Relaxed crystal structures

TaW4GeB2 (I4/mcm), relaxed in r2SCAN:
{"group": "I4/mcm", "cell": {"a": 6.157, "c": 11.064}, "sites": [["Ta", "4c", 0, 0, 0], ["W", "16l", 0.1568, 0.6568, 0.1392], ["Ge", "4a", 0, 0, 0.25], ["B", "8h", 0.371, 0.871, 0]]}

Ta2Os5GeB2 (P4/mbm), relaxed in r2SCAN:
{"group": "P4/mbm", "cell": {"a": 9.339, "c": 2.978}, "sites": [["Ta", "4g", 0.3232, 0.8232, 0], ["Ge", "2a", 0, 0, 0], ["Os", "8j", 0.2135, 0.0686, 0.5], ["Os", "2c", 0, 0.5, 0.5], ["B", "4g", 0.1243, 0.6243, 0]]}

Ta2Re5GeB2 (P4/mbm), relaxed in r2SCAN:
{"group": "P4/mbm", "cell": {"a": 9.295, "c": 3.089}, "sites": [["Ta", "4g", 0.3228, 0.8228, 0], ["Ge", "2a", 0, 0, 0], ["Re", "8j", 0.2127, 0.0647, 0.5], ["Re", "2c", 0, 0.5, 0.5], ["B", "4g", 0.1255, 0.6255, 0]]}

Ta2Os4IrGeB2 (P4/mbm), relaxed in r2SCAN:
{"group": "P4/mbm", "cell": {"a": 9.375, "c": 2.957}, "sites": [["Ta", "4g", 0.3206, 0.8206, 0], ["Ge", "2a", 0, 0, 0], ["Os", "8j", 0.2154, 0.0652, 0.5], ["Ir", "2c", 0, 0.5, 0.5], ["B", "4g", 0.1266, 0.6266, 0]]}

Ta2ReOs4GeB2 (P4/mbm), relaxed in r2SCAN:
{"group": "P4/mbm", "cell": {"a": 9.332, "c": 2.999}, "sites": [["Ta", "4g", 0.3259, 0.8259, 0], ["Ge", "2a", 0, 0, 0], ["Os", "8j", 0.2117, 0.0707, 0.5], ["Re", "2c", 0, 0.5, 0.5], ["B", "4g", 0.1251, 0.6251, 0]]}

Ti3Os4Ge (Im-3m), relaxed in r2SCAN:
{"group": "Im-3m", "cell": {"a": 6.123}, "sites": [["Ge", "2a", 0, 0, 0], ["Ti", "6b", 0, 0.5, 0.5], ["Os", "8c", 0.25, 0.25, 0.25]]}

Ti3Os4Ge (Im-3m), relaxed in PBEsol:
{"group": "Im-3m", "cell": {"a": 6.093}, "sites": [["Ge", "2a", 0, 0, 0], ["Ti", "6b", 0, 0.5, 0.5], ["Os", "8c", 0.25, 0.25, 0.25]]}

Ta2Os5GeB2 (P4/mbm), relaxed in PBEsol:
{"group": "P4/mbm", "cell": {"a": 9.322, "c": 2.96}, "sites": [["Ta", "4g", 0.3228, 0.8228, 0], ["Ge", "2a", 0, 0, 0], ["Os", "8j", 0.2137, 0.0672, 0.5], ["Os", "2c", 0, 0.5, 0.5], ["B", "4g", 0.1242, 0.6242, 0]]}

V3Re3OsGe (R-3m), relaxed in r2SCAN:
{"group": "R-3m", "cell": {"a": 8.559, "c": 5.213}, "sites": [["Ge", "3a", 0, 0, 0], ["Os", "3b", 0, 0, 0.5], ["V", "9e", 0.5, 0, 0], ["Re", "9d", 0.5, 0, 0.5]]}

Ti4Os5Ge (C2/m), relaxed in r2SCAN:
{"group": "C2/m", "cell": {"a": 13.014, "b": 4.337, "c": 5.31, "beta": 105.71}, "sites": [["Ge", "2a", 0, 0, 0], ["Ti", "4i", 0.1977, 0, 0.8009], ["Ti", "4i", 0.4008, 0, 0.6072], ["Os", "2c", 0, 0, 0.5], ["Os", "4i", 0.2008, 0, 0.3019], ["Os", "4i", 0.3986, 0, 0.1009]]}

Ti4Os5Ge (P21/m), relaxed in r2SCAN:
{"group": "P2_1/m", "cell": {"a": 6.854, "b": 6.139, "c": 6.858, "beta": 89.92}, "sites": [["Ge", "2e", 0.2023, 0.25, 0.0997], ["Ti", "2e", 0.5961, 0.25, 0.3003], ["Ti", "2e", 0.0013, 0.25, 0.4949], ["Ti", "2e", 0.3975, 0.25, 0.7033], ["Ti", "2e", 0.8035, 0.25, 0.9011], ["Os", "4f", 0.8991, 0.0001, 0.2019], ["Os", "4f", 0.3, -0.0014, 0.4009], ["Os", "2b", 0.5, 0, 0]]}

Ti3TaOs5Ge (P21/m), relaxed in r2SCAN:
{"group": "P2_1/m", "cell": {"a": 6.902, "b": 6.161, "c": 6.908, "beta": 89.94}, "sites": [["Ge", "2e", 0.206, 0.25, 0.0983], ["Ti", "2e", 0.5991, 0.25, 0.2978], ["Ta", "2e", 0, 0.25, 0.4988], ["Ti", "2e", 0.3986, 0.25, 0.7032], ["Ti", "2e", 0.7983, 0.25, 0.9], ["Os", "4f", 0.9003, 0.0007, 0.1956], ["Os", "4f", 0.3042, 0.0005, 0.3986], ["Os", "2b", 0.5, 0, 0]]}

Ti4Os5Ge (R-3m), relaxed in r2SCAN:
{"group": "R-3m", "cell": {"a": 4.332, "c": 26.633}, "sites": [["Ge", "3a", 0, 0, 0], ["Os", "6c", 0, 0, 0.1005], ["Ti", "6c", 0, 0, 0.2001], ["Os", "6c", 0, 0, 0.2991], ["Ti", "6c", 0, 0, 0.3986], ["Os", "3b", 0, 0, 0.5]]}

Ti4Os5Ge (P4/m), relaxed in r2SCAN:
{"group": "P4/m", "cell": {"a": 6.841, "c": 3.084}, "sites": [["Ti", "4j", 0.1991, 0.6023, 0], ["Os", "1d", 0.5, 0.5, 0.5], ["Os", "4k", 0.0996, 0.2992, 0.5], ["Ge", "1a", 0, 0, 0]]}
